Relaxed structures: Fm-3m TiN(100) on Fm-3m GeTe(100)

2 cells of TiN(100) on 1 of GeTe(100), with [010] along [011]; the film is strained by −0.7% and −0.7% in the plane and +0.5% along its normal. The learned potential PET-MAD placed the film on the substrate, for up to three pairs of terminations. DFT then relaxed up to 6 Å on each side of the interface, with the rest of the substrate held and the rest of the film rigid, and the same atoms of each slab alone.

The interface (8 Ge, 12 N, 8 Te and 12 Ti atoms), relaxed in r2SCAN+rVV10:
40
Lattice="4.2036 0 0 0 4.2036 0 0 0 48" pbc="T T F"
Te 0.001 4.084 6.842
Ge 2.103 2.269 7.014
Ge 4.2 0.091 9.677
Te 2.103 2.001 9.796
Te 0 0 12.819
Ge 2.102 2.102 12.819
Ge 0 0 15.791
Te 2.102 2.102 15.791
Te 0 0 18.764
Ge 2.102 2.102 18.764
Ge 0 0 21.736
Te 2.102 2.102 21.736
Ge 2.1 2.003 24.637
Te 0.001 0.056 24.747
Te 2.102 2.222 27.604
Ge 0.002 4.05 27.581
N 2.1 0.16 30.513
Ti 2.1 2.261 30.53
N 4.202 2.259 30.511
Ti 4.201 0.166 30.561
Ti 2.099 0.164 32.638
N 4.201 0.161 32.584
N 2.099 2.265 32.595
Ti 4.201 2.265 32.637
Ti 4.202 0.163 34.72
Ti 2.1 2.265 34.713
N 2.1 0.164 34.773
N 4.202 2.266 34.773
Ti 2.099 0.164 36.883
N 4.203 0.163 36.852
N 2.101 2.265 36.852
Ti 4.201 2.266 36.883
N 2.101 0.162 38.987
Ti 4.201 0.162 38.967
Ti 2.099 2.264 38.967
N 4.202 2.264 38.987
Ti 2.101 0.161 40.975
Ti 0 2.263 40.975
N 0 0.164 41.165
N 2.102 2.266 41.165

The strained slab of Fm-3m TiN(100) alone (12 N and 12 Ti atoms), relaxed in r2SCAN+rVV10:
24
Lattice="4.2036 0 0 0 4.2036 0 0 0 24" pbc="T T F"
N 2.1 0.174 6.657
N 4.202 2.276 6.657
Ti 4.202 0.174 6.824
Ti 2.1 2.276 6.824
N 4.202 0.174 8.801
N 2.1 2.277 8.801
Ti 2.1 0.175 8.865
Ti 4.201 2.276 8.865
Ti 4.202 0.174 10.918
Ti 2.1 2.277 10.918
N 2.1 0.175 10.974
N 4.202 2.276 10.974
N 4.203 0.174 13.047
N 2.101 2.276 13.047
Ti 2.099 0.175 13.078
Ti 4.201 2.277 13.078
N 2.101 0.173 15.182
Ti 4.201 0.173 15.162
Ti 2.099 2.275 15.162
N 4.202 2.275 15.182
Ti 2.101 0.172 17.17
Ti 0 2.274 17.17
N 0 0.175 17.36
N 2.102 2.276 17.36
